Relaxed structures: In0.0625Ga0.9375As0.1875Sb0.8125/In0.6875Ga0.3125As0.6875Sb0.3125 on InP0.8125Sb0.1875(001)

Each layer is strained to the substrate's lattice, and an alloy is one quasirandom cell.

Bulk In0.0625Ga0.9375As0.1875Sb0.8125, strained in its (001) plane (In0.0625Ga0.9375As0.1875Sb0.8125), relaxed in r2SCAN+rVV10:
{"group": "Pm", "cell": {"a": 8.492, "b": 8.492, "c": 12.179, "beta": 90.0}, "sites": [["As", "1a", 0.261, 0, 0.194], ["As", "1b", 0.2503, 0.5, 0.1873], ["As", "1b", 0.2513, 0.5, 0.6855], ["Ga", "1a", 0.0022, 0, 0.5603], ["Ga", "1a", 0.4868, 0, 0.0674], ["Ga", "1a", 0.4981, 0, 0.5605], ["Ga", "1b", 0.012, 0.5, 0.0685], ["Ga", "1b", 0.013, 0.5, 0.5665], ["Ga", "1b", 0.4867, 0.5, 0.567], ["Ga", "1b", 0.4883, 0.5, 0.0688], ["Ga", "2c", 0.2518, 0.263, 0.8042], ["Ga", "2c", 0.2526, 0.2518, 0.3019], ["Ga", "2c", 0.7472, 0.2523, 0.8147], ["Ga", "2c", 0.7487, 0.2543, 0.3167], ["In", "1a", 0.013, 0, 0.0671], ["Sb", "1a", 0.2501, 0, 0.6875], ["Sb", "1a", 0.7398, 0, 0.194], ["Sb", "1a", 0.7499, 0, 0.6876], ["Sb", "1b", 0.7482, 0.5, 0.6854], ["Sb", "1b", 0.7503, 0.5, 0.1871], ["Sb", "2c", 0.0051, 0.2618, 0.9329], ["Sb", "2c", 0.0063, 0.2519, 0.4353], ["Sb", "2c", 0.4935, 0.2519, 0.9397], ["Sb", "2c", 0.4945, 0.2537, 0.4374]]}

Bulk In0.6875Ga0.3125As0.6875Sb0.3125, strained in its (001) plane (11 As, 5 Ga, 11 In and 5 Sb atoms), relaxed in r2SCAN+rVV10:
32
Lattice="8.4924 0 0 0 8.4924 0 0 0 12.3575" pbc="T T T"
In 4.295 4.252 0.578
Ga 4.252 0.023 0.682
In 8.417 4.145 0.67
In 0.011 0.07 0.783
As 2.264 0.077 2.199
As 6.241 0.06 2.165
As 6.331 4.172 2.229
Sb 2.137 4.203 2.28
In 6.318 6.382 3.638
In 2.176 6.492 3.764
In 6.319 2.094 3.87
In 2.18 2.044 4
As 8.458 2.071 5.446
Sb 8.461 6.422 5.379
Sb 4.28 6.298 5.517
As 4.295 2.184 5.565
Ga 4.318 4.157 7.031
In 8.416 4.188 7.018
In 0.007 0.056 7.133
In 4.244 0.074 7.107
Sb 2.228 4.208 8.628
As 6.253 4.301 8.553
As 6.353 8.431 8.612
As 2.144 0.041 8.694
Ga 6.246 6.388 9.959
In 6.337 2.108 10.061
Ga 2.246 6.465 10.054
Ga 2.156 2.033 10.156
Sb 8.464 6.379 11.408
As 0.07 2.078 11.468
As 4.274 6.5 11.501
As 4.178 2.004 11.57

A superlattice of the two layers (21 As, 28 Ga, 20 In and 27 Sb atoms), relaxed in r2SCAN:
96
Lattice="8.4924 0 0 0 8.4924 0 0 0 36.8048" pbc="T T T"
Ga 0.104 4.134 0.774
In 0.042 0.086 0.876
Ga 4.189 0.079 0.936
Ga 4.14 4.138 0.857
As 2.104 4.194 2.271
Sb 6.386 4.194 2.269
As 2.195 0.022 2.369
Sb 6.29 0.033 2.49
Ga 2.131 6.342 3.642
Ga 2.132 2.127 3.708
Ga 6.364 6.291 3.847
Ga 6.363 2.191 3.94
Sb 0.062 2.141 5.345
Sb 0.055 6.338 5.291
Sb 4.191 6.323 5.3
Sb 4.184 2.158 5.356
Ga 0.018 8.474 6.824
Ga 4.226 8.475 6.817
Ga 0.115 4.253 6.905
Ga 4.123 4.255 6.905
Sb 6.352 4.25 8.332
As 2.131 4.25 8.337
Sb 2.122 8.483 8.37
Sb 6.368 8.482 8.365
Ga 2.134 2.243 9.773
Ga 2.133 6.245 9.777
Ga 6.349 2.144 9.901
Ga 6.349 6.343 9.908
Sb 0.046 2.248 11.349
Sb 0.048 6.247 11.343
Sb 4.187 2.152 11.41
Sb 4.185 6.34 11.404
In 0.145 8.489 12.93
Ga 4.106 8.486 12.92
Ga 0.097 4.255 13.038
Ga 4.156 4.253 12.993
Sb 6.277 8.479 14.383
As 2.154 4.258 14.454
Sb 6.349 4.264 14.473
As 2.23 8.486 14.497
Ga 2.175 2.128 15.815
Ga 6.333 2.078 15.917
Ga 2.178 6.372 15.86
Ga 6.329 6.423 15.981
Sb 0.025 2.076 17.318
Sb 0.03 6.42 17.39
Sb 4.235 2.051 17.451
Sb 4.227 6.462 17.534
In 8.402 4.213 19.035
In 4.325 4.217 19.128
In 0.051 0.041 19.198
Ga 4.223 0.055 19.155
As 6.265 0.066 20.575
As 2.256 0.108 20.666
Sb 2.089 4.191 20.705
As 6.393 4.195 20.697
In 6.325 6.411 22.082
In 2.181 6.487 22.177
In 6.358 2.09 22.294
In 2.151 2.066 22.459
Sb 8.477 6.434 23.804
As 8.453 2.072 23.908
Sb 4.276 6.297 23.935
As 4.306 2.188 23.962
Ga 4.323 4.151 25.436
In 8.421 4.205 25.442
In 4.242 0.082 25.511
In 0.012 0.05 25.568
Sb 2.239 4.21 27.039
As 6.252 4.308 26.953
As 6.349 8.435 27.016
As 2.151 0.046 27.109
Ga 6.246 6.391 28.35
In 6.343 2.118 28.452
Ga 2.251 6.468 28.459
Ga 2.159 2.035 28.566
Sb 8.457 6.364 29.795
As 0.065 2.093 29.867
As 4.286 6.504 29.887
As 4.191 1.996 29.959
In 4.304 4.254 31.292
Ga 4.269 0.015 31.427
In 8.413 4.147 31.445
In 8.467 0.064 31.503
As 2.24 0.066 32.871
As 6.245 0.05 32.942
Sb 2.169 4.227 33.001
As 6.303 4.172 32.973
In 6.304 6.358 34.41
In 2.173 6.523 34.471
In 2.191 2.021 34.642
In 6.291 2.112 34.626
As 0.009 2.166 36.101
Sb 8.484 6.311 36.109
As 4.226 2.077 36.293
Sb 4.24 6.387 36.269
